Relaxed structures from a DFT study of Ge in place of Al at the 180° domain wall on (10-10) in wurtzite AlN

They can include metastable forms and reference structures, such as a clean host or a free molecule. Learned potentials proposed many of the starting structures, and made any amorphous part.

The defect with the wall at one place (Al215GeN216, charge +1), relaxed in r2SCAN+rVV10:
432
Lattice="14.9181 0 0 0 12.4148 0 -0.0006 1.5534 24.2525" pbc="T T T"
N 2.722 2.243 0.942
Al 4.643 2.243 0.946
N 7.695 2.243 0.942
Al 9.615 2.243 0.947
N 12.668 2.243 0.943
Al 14.588 2.243 0.947
N 2.722 5.346 0.942
Al 4.643 5.346 0.946
N 7.695 5.346 0.943
Al 9.615 5.346 0.948
N 12.668 5.346 0.943
Al 14.588 5.346 0.947
N 2.722 8.45 0.942
Al 4.643 8.45 0.946
N 7.695 8.45 0.942
Al 9.615 8.45 0.948
Al 14.588 8.45 0.947
N 12.668 8.45 0.943
N 2.722 11.554 0.942
Al 4.643 11.554 0.946
N 7.695 11.554 0.942
Al 9.615 11.554 0.947
N 12.668 11.554 0.943
Al 14.588 11.554 0.947
N 0.253 0.691 1.817
Al 2.141 0.691 1.803
N 5.226 0.691 1.816
Al 7.114 0.691 1.804
N 10.198 0.691 1.817
Al 12.086 0.691 1.804
N 0.253 3.794 1.817
Al 2.141 3.795 1.804
N 5.226 3.794 1.816
Al 7.114 3.794 1.804
N 10.199 3.794 1.817
Al 12.086 3.794 1.805
N 0.253 6.898 1.817
Al 2.141 6.898 1.804
N 5.226 6.898 1.816
Al 7.114 6.898 1.804
N 10.199 6.898 1.817
Al 12.086 6.898 1.805
N 0.253 10.002 1.817
Al 2.141 10.002 1.803
N 5.226 10.002 1.816
Al 7.114 10.002 1.804
N 10.198 10.002 1.817
Al 12.086 10.002 1.805
N 2.732 0.691 3.605
Al 4.628 0.691 3.607
N 7.705 0.691 3.605
Al 9.6 0.691 3.609
N 12.678 0.691 3.606
Al 14.573 0.691 3.607
N 2.732 3.794 3.605
Al 4.628 3.795 3.607
N 7.705 3.794 3.605
Al 9.6 3.795 3.609
N 12.678 3.794 3.607
Al 14.573 3.795 3.608
N 2.732 6.898 3.605
Al 4.628 6.898 3.607
N 7.705 6.898 3.605
Al 9.6 6.898 3.609
N 12.678 6.899 3.607
Al 14.573 6.898 3.609
N 2.732 10.002 3.605
Al 4.628 10.002 3.607
N 7.704 10.002 3.605
Al 9.599 10.002 3.609
N 12.678 10.002 3.607
Al 14.573 10.002 3.607
N 0.247 2.241 4.503
Al 2.146 2.243 4.495
N 5.218 2.243 4.501
Al 7.117 2.243 4.496
N 10.192 2.242 4.503
Al 12.09 2.243 4.497
N 0.246 5.347 4.502
Al 2.146 5.346 4.496
N 5.219 5.346 4.501
Al 7.118 5.346 4.497
N 10.192 5.346 4.503
Al 12.09 5.346 4.497
Al 2.146 8.45 4.495
Al 7.117 8.45 4.496
N 0.247 8.451 4.503
N 5.218 8.45 4.501
N 10.192 8.451 4.503
Al 12.09 8.45 4.497
N 0.246 11.554 4.503
Al 2.146 11.554 4.494
N 5.218 11.554 4.501
Al 7.117 11.554 4.496
N 10.191 11.554 4.503
Al 12.089 11.554 4.496
N 2.731 2.243 6.294
Al 4.63 2.244 6.29
N 7.704 2.243 6.294
Al 9.601 2.244 6.292
N 12.679 2.242 6.296
Al 14.576 2.244 6.29
N 2.732 5.347 6.293
Al 4.63 5.347 6.29
N 7.705 5.347 6.294
Al 9.602 5.347 6.292
N 12.678 5.347 6.295
Al 14.576 5.347 6.29
Al 4.63 8.449 6.29
Al 9.601 8.45 6.292
Al 14.576 8.449 6.29
N 2.731 8.451 6.294
N 7.704 8.451 6.294
N 12.679 8.451 6.296
N 2.732 11.554 6.293
Al 4.631 11.554 6.289
N 7.703 11.554 6.294
Al 9.6 11.554 6.291
N 12.677 11.554 6.296
Al 14.573 11.554 6.288
N 0.247 0.686 7.195
Al 2.148 0.691 7.181
N 5.216 0.691 7.189
Al 7.114 0.692 7.183
N 10.19 0.69 7.193
Al 12.085 0.692 7.18
N 0.246 3.794 7.191
Al 2.145 3.796 7.184
N 5.217 3.795 7.189
Al 7.115 3.795 7.185
N 10.191 3.794 7.191
Al 12.088 3.796 7.185
N 0.246 6.899 7.191
Al 2.145 6.898 7.184
N 5.217 6.898 7.189
Al 7.115 6.898 7.185
N 10.191 6.899 7.191
Al 12.088 6.898 7.185
N 0.247 10.007 7.195
Al 2.148 10.002 7.181
N 5.216 10.002 7.189
Al 7.114 10.002 7.183
N 10.19 10.003 7.193
Al 12.085 10.001 7.18
N 2.728 0.691 8.982
Al 4.633 0.695 8.977
N 7.7 0.69 8.982
Al 9.596 0.694 8.98
N 12.679 0.689 8.985
Al 14.569 0.714 8.968
N 2.731 3.795 8.981
Al 4.632 3.797 8.979
N 7.703 3.795 8.981
Al 9.601 3.797 8.98
N 12.679 3.794 8.983
Al 14.577 3.8 8.978
N 2.731 6.899 8.981
Al 4.632 6.897 8.979
N 7.703 6.899 8.981
Al 9.601 6.897 8.98
N 12.679 6.9 8.983
Al 14.577 6.893 8.978
N 2.728 10.003 8.982
Al 4.633 9.999 8.977
N 7.7 10.003 8.982
Al 9.596 9.999 8.98
N 12.679 10.004 8.985
Al 14.569 9.979 8.967
Al 12.067 11.554 9.843
N 0.246 2.241 9.878
Al 2.145 2.247 9.868
N 5.214 2.243 9.877
Al 7.11 2.244 9.869
N 10.188 2.242 9.878
Al 12.079 2.247 9.867
N 0.247 5.347 9.881
Al 2.143 5.347 9.87
N 5.216 5.347 9.878
Al 7.112 5.347 9.87
N 10.191 5.347 9.878
Al 12.085 5.347 9.87
Al 2.146 8.447 9.868
Al 7.11 8.449 9.869
Al 12.079 8.446 9.867
N 0.247 8.452 9.878
N 5.214 8.45 9.877
N 10.188 8.452 9.878
N 0.246 11.554 9.895
Al 2.179 11.554 9.869
N 5.209 11.554 9.876
Al 7.106 11.554 9.867
N 10.189 11.554 9.883
N 2.736 2.244 11.666
Al 4.631 2.248 11.674
N 7.707 2.242 11.666
Al 9.593 2.245 11.674
N 12.688 2.24 11.664
Al 14.568 2.264 11.662
N 2.738 5.347 11.665
Al 4.628 5.347 11.675
N 7.71 5.347 11.665
Al 9.597 5.347 11.675
N 12.689 5.347 11.665
Al 14.576 5.347 11.678
Al 4.631 8.445 11.674
Al 9.593 8.448 11.674
Al 14.568 8.429 11.661
N 2.736 8.45 11.666
N 7.707 8.452 11.666
N 12.688 8.454 11.664
N 2.74 11.554 11.667
Al 4.638 11.554 11.675
N 7.699 11.554 11.665
Al 9.581 11.554 11.676
N 12.699 11.554 11.666
Ge 14.571 11.554 11.672
N 0.24 3.789 12.542
Al 2.163 3.798 12.538
N 5.206 3.796 12.541
Al 7.127 3.796 12.535
N 10.182 3.793 12.537
Al 12.099 3.799 12.535
N 0.24 6.905 12.542
Al 2.163 6.896 12.538
N 5.206 6.898 12.541
Al 7.127 6.897 12.535
N 10.182 6.901 12.537
Al 12.099 6.895 12.535
N 0.24 10.02 12.526
Al 2.201 10 12.541
N 5.197 10.001 12.543
Al 7.121 10 12.535
N 10.182 10.007 12.535
Al 12.082 9.98 12.544
N 0.24 13.088 12.526
Al 2.201 13.108 12.542
N 5.197 13.108 12.543
Al 7.121 13.108 12.535
N 10.182 13.101 12.535
Al 12.082 13.129 12.544
Al 0.337 3.798 14.423
N 2.255 3.796 14.413
Al 5.308 3.796 14.421
N 7.228 3.795 14.411
Al 10.278 3.796 14.419
N 12.201 3.795 14.409
Al 0.337 6.897 14.423
N 2.255 6.899 14.413
Al 5.308 6.898 14.421
N 7.228 6.899 14.411
Al 10.278 6.898 14.419
N 12.201 6.9 14.409
Al 0.341 10.005 14.442
N 2.248 10.001 14.409
Al 5.31 10.002 14.425
N 7.228 10.003 14.41
Al 10.274 10.004 14.423
N 12.201 10.003 14.408
Al 0.341 13.104 14.442
N 2.249 13.108 14.409
Al 5.31 13.107 14.425
N 7.228 13.106 14.41
Al 10.273 13.106 14.423
N 12.201 13.106 14.408
Al 2.839 2.249 15.283
N 4.723 2.243 15.287
Al 7.808 2.245 15.279
N 9.697 2.243 15.284
Al 12.778 2.246 15.279
N 14.669 2.241 15.28
Al 2.838 5.347 15.281
N 4.724 5.347 15.287
Al 7.808 5.347 15.278
N 9.697 5.347 15.285
Al 12.779 5.347 15.278
N 14.668 5.347 15.285
Al 2.839 8.446 15.283
Al 7.808 8.45 15.279
Al 12.778 8.448 15.279
N 4.723 8.451 15.287
N 9.697 8.451 15.284
N 14.669 8.454 15.28
Al 2.838 11.554 15.283
N 4.721 11.554 15.286
Al 7.807 11.554 15.279
N 9.697 11.555 15.286
Al 12.774 11.554 15.281
N 14.666 11.554 15.282
Al 0.348 2.245 17.086
N 2.242 2.243 17.073
Al 5.323 2.244 17.085
N 7.217 2.243 17.074
Al 10.293 2.244 17.084
N 12.19 2.243 17.072
Al 0.349 5.347 17.084
N 2.243 5.347 17.074
Al 5.323 5.347 17.085
N 7.218 5.347 17.074
Al 10.293 5.347 17.083
N 12.189 5.347 17.073
Al 0.348 8.45 17.086
N 2.242 8.452 17.073
Al 5.323 8.451 17.085
N 7.217 8.451 17.074
Al 10.293 8.45 17.084
N 12.19 8.451 17.072
Al 0.347 11.555 17.09
N 2.241 11.555 17.071
Al 5.322 11.555 17.086
N 7.217 11.555 17.073
Al 10.292 11.555 17.086
N 12.189 11.555 17.073
Al 2.832 3.796 17.972
N 4.73 3.795 17.97
Al 7.804 3.796 17.971
N 9.703 3.795 17.97
Al 12.775 3.796 17.971
N 14.674 3.795 17.968
Al 2.832 6.899 17.972
N 4.73 6.899 17.97
Al 7.804 6.899 17.971
N 9.703 6.899 17.97
Al 12.775 6.899 17.971
N 14.674 6.899 17.968
Al 2.832 10.002 17.972
N 4.729 10.003 17.97
Al 7.804 10.002 17.971
N 9.703 10.003 17.97
Al 12.774 10.002 17.972
N 14.674 10.002 17.968
Al 2.831 13.107 17.972
N 4.729 13.106 17.97
Al 7.804 13.107 17.971
N 9.703 13.107 17.97
Al 12.774 13.107 17.972
N 14.674 13.107 17.968
Al 0.344 3.796 19.767
N 2.243 3.795 19.762
Al 5.317 3.796 19.768
N 7.216 3.796 19.762
Al 10.29 3.796 19.768
N 12.189 3.796 19.762
Al 0.344 6.899 19.767
N 2.243 6.9 19.762
Al 5.318 6.899 19.768
N 7.216 6.899 19.762
Al 10.29 6.899 19.768
N 12.189 6.899 19.762
Al 0.344 10.003 19.768
N 2.242 10.003 19.761
Al 5.317 10.003 19.768
N 7.216 10.003 19.762
Al 10.289 10.003 19.768
N 12.188 10.003 19.762
Al 0.344 13.107 19.768
N 2.242 13.106 19.761
Al 5.318 13.107 19.768
N 7.216 13.107 19.762
Al 10.289 13.107 19.768
N 12.188 13.107 19.762
Al 2.834 2.244 20.654
N 4.73 2.244 20.658
Al 7.807 2.244 20.655
N 9.703 2.244 20.659
Al 12.779 2.244 20.655
N 14.675 2.244 20.658
Al 2.834 5.348 20.654
N 4.73 5.347 20.658
Al 7.807 5.348 20.655
N 9.703 5.347 20.659
Al 12.779 5.348 20.654
N 14.675 5.347 20.658
Al 2.834 8.451 20.654
N 4.73 8.451 20.658
Al 7.807 8.451 20.655
N 9.703 8.451 20.659
Al 12.779 8.451 20.655
N 14.675 8.451 20.658
Al 2.834 11.555 20.655
N 4.73 11.555 20.658
Al 7.807 11.555 20.655
N 9.703 11.555 20.659
Al 12.779 11.555 20.655
N 14.675 11.555 20.658
N 2.236 2.244 22.447
N 7.209 2.244 22.447
N 12.182 2.244 22.448
N 2.236 5.348 22.447
N 7.209 5.348 22.447
N 12.182 5.348 22.447
N 2.236 8.451 22.447
N 7.209 8.451 22.447
N 12.182 8.451 22.448
N 2.236 11.555 22.447
N 7.209 11.555 22.447
N 12.182 11.555 22.448
Al 0.348 2.244 22.459
Al 5.321 2.244 22.459
Al 10.294 2.244 22.459
Al 0.348 5.348 22.459
Al 5.321 5.348 22.459
Al 10.294 5.348 22.459
Al 0.348 8.451 22.459
Al 5.321 8.451 22.459
Al 10.294 8.451 22.459
Al 0.348 11.555 22.459
Al 5.321 11.555 22.459
Al 10.294 11.555 22.459
Al 2.82 3.796 23.316
N 4.74 3.796 23.321
Al 7.793 3.796 23.316
N 9.713 3.796 23.322
Al 12.765 3.796 23.316
N 14.685 3.796 23.321
Al 2.82 6.899 23.316
N 4.739 6.899 23.321
Al 7.793 6.899 23.316
N 9.713 6.899 23.322
Al 12.765 6.899 23.317
N 14.685 6.899 23.322
Al 2.82 10.003 23.316
N 4.74 10.003 23.321
Al 7.793 10.003 23.316
N 9.713 10.003 23.322
Al 12.765 10.003 23.317
N 14.685 10.003 23.321
Al 2.82 13.107 23.316
N 4.74 13.107 23.321
Al 7.792 13.107 23.316
N 9.713 13.107 23.322
Al 12.765 13.107 23.316
N 14.685 13.107 23.321

The defect with the wall at one place (Al215GeN216, charge +1), relaxed in r2SCAN+rVV10:
432
Lattice="14.9181 0 0 0 12.4148 0 -0.0006 1.5534 24.2525" pbc="T T T"
N 2.723 2.243 0.942
Al 4.643 2.243 0.947
N 7.696 2.243 0.942
Al 9.615 2.243 0.947
N 12.668 2.243 0.942
Al 14.588 2.243 0.947
N 2.723 5.346 0.942
Al 4.643 5.346 0.947
N 7.696 5.346 0.942
Al 9.616 5.346 0.948
N 12.668 5.346 0.943
Al 14.588 5.346 0.947
N 2.723 8.45 0.942
Al 4.643 8.45 0.947
N 7.696 8.45 0.942
Al 9.615 8.45 0.948
N 12.668 8.45 0.942
Al 14.588 8.45 0.947
N 2.723 11.554 0.942
Al 4.643 11.554 0.947
N 7.696 11.554 0.942
Al 9.615 11.554 0.948
N 12.668 11.554 0.942
Al 14.588 11.554 0.947
N 0.253 0.691 1.817
Al 2.141 0.691 1.803
N 5.226 0.691 1.816
Al 7.114 0.691 1.804
N 10.199 0.691 1.817
Al 12.087 0.691 1.804
N 0.253 3.794 1.817
Al 2.141 3.794 1.803
N 5.226 3.794 1.816
Al 7.114 3.794 1.804
N 10.199 3.794 1.817
Al 12.087 3.794 1.805
N 0.253 6.898 1.817
Al 2.141 6.898 1.803
N 5.226 6.898 1.816
Al 7.114 6.898 1.804
N 10.199 6.898 1.817
Al 12.087 6.898 1.805
N 0.253 10.002 1.817
Al 2.142 10.002 1.803
N 5.226 10.002 1.816
Al 7.114 10.002 1.804
N 10.199 10.002 1.817
Al 12.087 10.002 1.804
N 2.732 0.691 3.605
Al 4.628 0.691 3.607
N 7.704 0.691 3.605
Al 9.599 0.691 3.609
N 12.678 0.691 3.606
Al 14.573 0.691 3.607
N 2.732 3.794 3.605
Al 4.628 3.795 3.607
N 7.705 3.794 3.605
Al 9.6 3.795 3.609
N 12.678 3.794 3.607
Al 14.573 3.794 3.608
N 2.732 6.898 3.605
Al 4.628 6.898 3.607
N 7.705 6.898 3.605
Al 9.6 6.898 3.609
N 12.678 6.899 3.607
Al 14.573 6.898 3.608
N 2.732 10.002 3.605
Al 4.628 10.002 3.607
N 7.704 10.002 3.605
Al 9.599 10.002 3.609
N 12.678 10.002 3.606
Al 14.573 10.002 3.607
N 0.246 2.241 4.503
Al 2.146 2.243 4.495
N 5.218 2.243 4.501
Al 7.117 2.243 4.496
N 10.191 2.242 4.503
Al 12.09 2.243 4.497
N 0.246 5.346 4.502
Al 2.145 5.346 4.496
N 5.218 5.346 4.501
Al 7.118 5.346 4.497
N 10.191 5.346 4.503
Al 12.09 5.346 4.497
Al 2.146 8.45 4.495
Al 7.117 8.45 4.496
N 0.246 8.451 4.503
N 5.218 8.45 4.501
N 10.191 8.451 4.503
Al 12.09 8.45 4.497
N 0.246 11.554 4.503
Al 2.146 11.554 4.494
N 5.218 11.554 4.501
Al 7.117 11.554 4.496
N 10.191 11.554 4.503
Al 12.089 11.554 4.496
N 2.73 2.243 6.293
Al 4.63 2.244 6.289
N 7.703 2.243 6.294
Al 9.6 2.244 6.292
N 12.678 2.242 6.296
Al 14.575 2.244 6.29
N 2.731 5.347 6.293
Al 4.63 5.347 6.29
N 7.704 5.347 6.294
Al 9.601 5.347 6.292
N 12.678 5.347 6.295
Al 14.575 5.347 6.29
Al 4.629 8.449 6.289
Al 9.6 8.45 6.292
Al 14.575 8.449 6.29
N 2.73 8.451 6.293
N 7.703 8.451 6.294
N 12.678 8.451 6.296
N 2.731 11.554 6.293
Al 4.63 11.554 6.289
N 7.702 11.554 6.294
Al 9.599 11.554 6.291
N 12.676 11.554 6.296
Al 14.572 11.554 6.288
N 0.246 0.686 7.196
Al 2.147 0.691 7.181
N 5.215 0.691 7.189
Al 7.113 0.691 7.184
N 10.189 0.69 7.193
Al 12.084 0.692 7.181
N 0.245 3.794 7.191
Al 2.144 3.796 7.184
N 5.216 3.795 7.189
Al 7.115 3.795 7.185
N 10.19 3.794 7.191
Al 12.087 3.795 7.186
N 0.245 6.9 7.191
Al 2.144 6.898 7.184
N 5.216 6.898 7.189
Al 7.114 6.898 7.185
N 10.19 6.899 7.191
Al 12.087 6.898 7.186
N 0.246 10.007 7.196
Al 2.147 10.002 7.181
N 5.215 10.002 7.189
Al 7.113 10.002 7.184
N 10.189 10.003 7.193
Al 12.084 10.001 7.181
N 2.726 0.691 8.981
Al 4.631 0.694 8.976
N 7.699 0.69 8.982
Al 9.594 0.694 8.979
N 12.678 0.69 8.985
Al 14.566 0.714 8.967
N 2.729 3.795 8.981
Al 4.629 3.797 8.977
N 7.701 3.794 8.982
Al 9.598 3.796 8.979
N 12.677 3.793 8.983
Al 14.574 3.8 8.976
N 2.729 6.899 8.981
Al 4.629 6.897 8.977
N 7.701 6.899 8.982
Al 9.598 6.897 8.979
N 12.678 6.9 8.983
Al 14.574 6.893 8.976
N 2.726 10.002 8.981
Al 4.631 9.999 8.976
N 7.699 10.003 8.982
Al 9.594 10 8.979
N 12.678 10.004 8.985
Al 14.566 9.979 8.967
Al 12.069 11.554 9.848
N 0.245 2.241 9.879
Al 2.146 2.247 9.872
N 5.213 2.243 9.877
Al 7.111 2.244 9.874
N 10.187 2.242 9.878
Al 12.08 2.247 9.873
N 0.245 5.347 9.88
Al 2.144 5.347 9.874
N 5.215 5.347 9.877
Al 7.113 5.347 9.875
N 10.19 5.347 9.878
Al 12.085 5.347 9.874
Al 2.146 8.447 9.872
Al 7.111 8.449 9.874
Al 12.079 8.446 9.873
N 0.245 8.452 9.879
N 5.212 8.45 9.877
N 10.187 8.451 9.878
N 0.245 11.554 9.898
Al 2.18 11.554 9.873
N 5.208 11.554 9.876
Al 7.107 11.554 9.872
N 10.189 11.554 9.884
N 2.727 2.243 11.668
Al 4.633 2.247 11.669
N 7.699 2.242 11.669
Al 9.595 2.245 11.669
N 12.678 2.24 11.668
Al 14.568 2.265 11.657
N 2.729 5.347 11.668
Al 4.631 5.347 11.67
N 7.702 5.347 11.668
Al 9.599 5.347 11.669
N 12.679 5.347 11.669
Al 14.577 5.347 11.671
Al 4.632 8.446 11.669
Al 9.595 8.448 11.669
Al 14.568 8.428 11.657
N 2.727 8.451 11.668
N 7.699 8.452 11.669
N 12.678 8.454 11.668
N 2.731 11.554 11.668
Al 4.64 11.554 11.67
N 7.692 11.554 11.668
Al 9.583 11.554 11.67
N 12.691 11.554 11.669
Ge 14.571 11.554 11.671
N 0.247 3.789 12.566
Al 2.145 3.798 12.562
N 5.215 3.795 12.565
Al 7.111 3.796 12.56
N 10.19 3.793 12.563
Al 12.082 3.8 12.561
N 0.247 6.905 12.566
Al 2.145 6.896 12.562
N 5.215 6.898 12.565
Al 7.11 6.897 12.56
N 10.19 6.901 12.563
Al 12.082 6.894 12.561
N 0.245 10.019 12.556
Al 2.178 10.001 12.562
N 5.208 10.001 12.566
Al 7.105 10 12.561
N 10.189 10.008 12.561
Al 12.067 9.979 12.573
N 0.246 13.089 12.556
Al 2.178 13.108 12.562
N 5.208 13.107 12.566
Al 7.105 13.108 12.561
N 10.189 13.101 12.561
Al 12.067 13.129 12.573
N 12.686 10.005 14.349
N 12.686 13.104 14.349
N 2.74 3.796 14.352
Al 4.629 3.797 14.367
N 7.71 3.795 14.352
Al 9.597 3.796 14.365
N 12.685 3.794 14.351
Al 14.572 3.798 14.368
N 2.739 6.899 14.352
Al 4.629 6.897 14.367
N 7.71 6.899 14.352
Al 9.597 6.898 14.365
N 12.685 6.9 14.351
Al 14.572 6.896 14.368
N 2.736 10.003 14.352
Al 4.63 10.001 14.37
N 7.707 10.003 14.351
Al 9.592 10.003 14.368
Al 14.564 10.003 14.394
N 2.736 13.106 14.352
Al 4.63 13.108 14.37
N 7.707 13.106 14.351
Al 9.592 13.106 14.368
Al 14.565 13.105 14.394
N 0.241 2.241 15.219
Al 2.163 2.247 15.226
N 5.206 2.244 15.229
Al 7.127 2.245 15.225
N 10.181 2.241 15.224
Al 12.097 2.247 15.226
N 0.238 5.347 15.225
Al 2.16 5.347 15.226
N 5.208 5.347 15.228
Al 7.128 5.347 15.224
N 10.182 5.347 15.225
Al 12.1 5.347 15.224
Al 2.163 8.447 15.226
Al 7.127 8.449 15.225
Al 12.097 8.447 15.226
N 0.241 8.453 15.219
N 5.206 8.45 15.229
N 10.181 8.452 15.224
N 0.24 11.554 15.225
Al 2.163 11.554 15.229
N 5.204 11.554 15.229
Al 7.125 11.554 15.225
N 10.179 11.554 15.225
Al 12.092 11.555 15.226
Al 0.337 2.244 17.109
N 2.255 2.243 17.098
Al 5.309 2.244 17.111
N 7.228 2.244 17.099
Al 10.278 2.243 17.109
N 12.201 2.243 17.097
Al 0.336 5.347 17.109
N 2.255 5.347 17.099
Al 5.309 5.347 17.11
N 7.229 5.347 17.099
Al 10.279 5.347 17.108
N 12.201 5.347 17.098
Al 0.337 8.45 17.109
N 2.255 8.451 17.098
Al 5.309 8.45 17.111
N 7.228 8.451 17.099
Al 10.278 8.451 17.109
N 12.201 8.452 17.097
Al 0.338 11.555 17.115
N 2.256 11.555 17.099
Al 5.308 11.555 17.112
N 7.228 11.555 17.099
Al 10.277 11.555 17.11
N 12.2 11.555 17.096
Al 2.838 3.796 17.966
N 4.725 3.796 17.974
Al 7.809 3.796 17.965
N 9.698 3.795 17.973
Al 12.781 3.796 17.965
N 14.67 3.795 17.97
Al 2.838 6.898 17.966
N 4.725 6.899 17.974
Al 7.809 6.899 17.965
N 9.698 6.899 17.973
Al 12.781 6.899 17.965
N 14.67 6.9 17.97
Al 2.838 10.002 17.967
N 4.725 10.002 17.974
Al 7.809 10.002 17.966
N 9.697 10.003 17.973
Al 12.781 10.003 17.966
N 14.67 10.002 17.97
Al 2.838 13.107 17.967
N 4.725 13.107 17.974
Al 7.809 13.107 17.966
N 9.697 13.107 17.973
Al 12.781 13.107 17.966
N 14.67 13.107 17.97
Al 0.348 3.796 19.771
N 2.244 3.796 19.761
Al 5.322 3.796 19.773
N 7.218 3.796 19.762
Al 10.294 3.796 19.772
N 12.19 3.795 19.761
Al 0.348 6.899 19.771
N 2.244 6.899 19.761
Al 5.322 6.899 19.773
N 7.218 6.899 19.762
Al 10.294 6.899 19.772
N 12.19 6.899 19.761
Al 0.348 10.002 19.773
N 2.244 10.003 19.761
Al 5.322 10.003 19.774
N 7.218 10.003 19.762
Al 10.293 10.003 19.773
N 12.19 10.003 19.761
Al 0.348 13.107 19.773
N 2.244 13.107 19.761
Al 5.322 13.107 19.773
N 7.218 13.107 19.762
Al 10.293 13.107 19.773
N 12.19 13.106 19.761
Al 2.835 2.244 20.653
N 4.731 2.244 20.659
Al 7.808 2.244 20.653
N 9.704 2.244 20.659
Al 12.78 2.244 20.653
N 14.676 2.244 20.657
Al 2.835 5.348 20.653
N 4.731 5.347 20.659
Al 7.808 5.347 20.653
N 9.704 5.347 20.658
Al 12.78 5.348 20.652
N 14.676 5.348 20.657
Al 2.835 8.451 20.653
N 4.731 8.451 20.659
Al 7.808 8.451 20.653
N 9.704 8.451 20.659
Al 12.78 8.451 20.653
N 14.676 8.451 20.657
Al 2.835 11.555 20.653
N 4.731 11.555 20.659
Al 7.808 11.555 20.653
N 9.704 11.555 20.659
Al 12.78 11.555 20.653
N 14.676 11.555 20.657
N 2.237 2.244 22.447
N 7.21 2.244 22.447
N 12.183 2.244 22.447
N 2.237 5.348 22.447
N 7.211 5.348 22.447
N 12.183 5.348 22.447
N 2.237 8.451 22.447
N 7.21 8.451 22.447
N 12.183 8.451 22.447
N 2.237 11.555 22.447
N 7.21 11.555 22.447
N 12.183 11.555 22.447
Al 0.35 2.244 22.459
Al 5.323 2.244 22.46
Al 10.295 2.244 22.46
Al 0.349 5.348 22.459
Al 5.323 5.348 22.46
Al 10.295 5.347 22.46
Al 0.349 8.451 22.459
Al 5.323 8.451 22.46
Al 10.295 8.451 22.46
Al 0.349 11.555 22.459
Al 5.323 11.555 22.46
Al 10.295 11.555 22.46
Al 2.821 3.796 23.315
N 4.74 3.796 23.321
Al 7.793 3.796 23.316
N 9.714 3.796 23.322
Al 12.766 3.796 23.316
N 14.686 3.796 23.321
Al 2.82 6.899 23.315
N 4.74 6.899 23.321
Al 7.794 6.899 23.316
N 9.714 6.899 23.322
Al 12.766 6.899 23.316
N 14.686 6.899 23.321
Al 2.82 10.003 23.315
N 4.74 10.003 23.321
Al 7.793 10.003 23.316
N 9.714 10.003 23.322
Al 12.766 10.003 23.316
N 14.686 10.003 23.321
Al 2.821 13.107 23.315
N 4.74 13.107 23.321
Al 7.793 13.107 23.316
N 9.714 13.107 23.322
Al 12.765 13.107 23.316
N 14.686 13.107 23.321
